Relaxed crystal structures

InBO2 (P21), relaxed in r2SCAN+rVV10:
{"group": "P2_1", "cell": {"a": 5.757, "b": 4.313, "c": 5.535, "beta": 112.65}, "sites": [["In", "2a", 0.3189, 0.944, 0.6932], ["B", "2a", 0.1047, 0.4097, 0.9768], ["O", "2a", 0.0703, 0.089, 0.9718], ["O", "2a", 0.3079, 0.5113, 0.9401]]}

Li2InGaO4 (Pc), relaxed in r2SCAN+rVV10:
{"group": "Pn", "cell": {"a": 6.459, "b": 5.629, "c": 5.092, "beta": 90.25}, "sites": [["Ga", "2a", 0.126, 0.8405, 0], ["In", "2a", 0.3733, 0.3432, -0.0056], ["Li", "2a", 0.1257, 0.157, 0.4963], ["Li", "2a", 0.377, 0.682, 0.4974], ["O", "2a", 0.1193, 0.1483, 0.88], ["O", "2a", 0.3635, 0.691, 0.88], ["O", "2a", 0.1318, 0.8316, 0.3632], ["O", "2a", 0.3905, 0.3304, 0.4035]]}

Li5InO4 (I-42m), relaxed in r2SCAN+rVV10:
{"group": "I-42m", "cell": {"a": 4.527, "c": 9.715}, "sites": [["In", "2a", 0, 0, 0], ["Li", "2b", 0, 0, 0.5], ["Li", "4d", 0, 0.5, 0.25], ["Li", "4e", 0, 0, 0.2661], ["O", "8i", 0.2465, 0.2465, 0.1394]]}

Li5InO4 (P2/m), relaxed in r2SCAN+rVV10:
{"group": "P2/m", "cell": {"a": 5.402, "b": 3.22, "c": 5.196, "beta": 91.92}, "sites": [["In", "1a", 0, 0, 0], ["Li", "1e", 0.5, 0.5, 0], ["Li", "2m", 0.3505, 0, 0.649], ["Li", "2n", 0.8193, 0.5, 0.6166], ["O", "2m", 0.3173, 0, 0.2593], ["O", "2n", 0.8317, 0.5, 0.237]]}

NaLi4InO4 (P2/m), relaxed in r2SCAN+rVV10:
{"group": "P2/m", "cell": {"a": 5.558, "b": 3.247, "c": 5.275, "beta": 91.68}, "sites": [["In", "1a", 0, 0, 0], ["Na", "1e", 0.5, 0.5, 0], ["Li", "2m", 0.3473, 0, 0.6402], ["Li", "2n", 0.8259, 0.5, 0.6154], ["O", "2m", 0.3126, 0, 0.2676], ["O", "2n", 0.8461, 0.5, 0.2405]]}

Li3InO3 (P-31m), relaxed in r2SCAN+rVV10:
{"group": "P-31m", "cell": {"a": 5.547, "c": 5.21}, "sites": [["In", "2c", "1/3", "2/3", 0], ["O", "6k", 0.3596, 0, 0.2522], ["Li", "6k", 0.3134, 0, 0.6391]]}

Li5InO4 (C2/m), relaxed in r2SCAN+rVV10:
{"group": "I2/m", "cell": {"a": 5.429, "b": 3.204, "c": 10.364, "beta": 90.72}, "sites": [["In", "2a", 0, 0, 0], ["Li", "2c", 0.5, 0.5, 0], ["Li", "4i", 0.6478, 0, 0.1806], ["Li", "4i", 0.6879, 0, 0.6857], ["O", "4i", 0.3211, 0, 0.1228], ["O", "4i", 0.3395, 0, 0.6245]]}

NaLi4InO4 (C2/m), relaxed in r2SCAN+rVV10:
{"group": "I2/m", "cell": {"a": 5.562, "b": 3.257, "c": 10.516, "beta": 91.17}, "sites": [["In", "2a", 0, 0, 0], ["Na", "2c", 0.5, 0.5, 0], ["Li", "4i", 0.6459, 0, 0.1836], ["Li", "4i", 0.6844, 0, 0.6875], ["O", "4i", 0.3117, 0, 0.1266], ["O", "4i", 0.3481, 0, 0.6265]]}

NaLi4InO4 (P2/c), relaxed in r2SCAN+rVV10:
{"group": "P2/c", "cell": {"a": 5.289, "b": 6.451, "c": 5.584, "beta": 89.27}, "sites": [["In", "2e", 0, 0.1353, 0.25], ["Na", "2e", 0, 0.6222, 0.25], ["O", "4g", 0.2444, 0.1109, 0.5758], ["O", "4g", 0.2621, 0.6388, 0.5934], ["Li", "4g", 0.623, 0.13, 0.5853], ["Li", "4g", 0.6325, 0.6167, 0.5807]]}

NaLi4InO4 (Pmmn), relaxed in r2SCAN+rVV10:
{"group": "Pmmn", "origin": 1, "cell": {"a": 7.461, "b": 6.565, "c": 4.759}, "sites": [["In", "2a", 0, 0, 0.2438], ["Na", "2b", 0, 0.5, 0.2884], ["Li", "8g", 0.3164, 0.2559, 0.2653], ["O", "4e", 0, 0.2495, 0.9932], ["O", "4f", 0.2338, 0, 0.484]]}
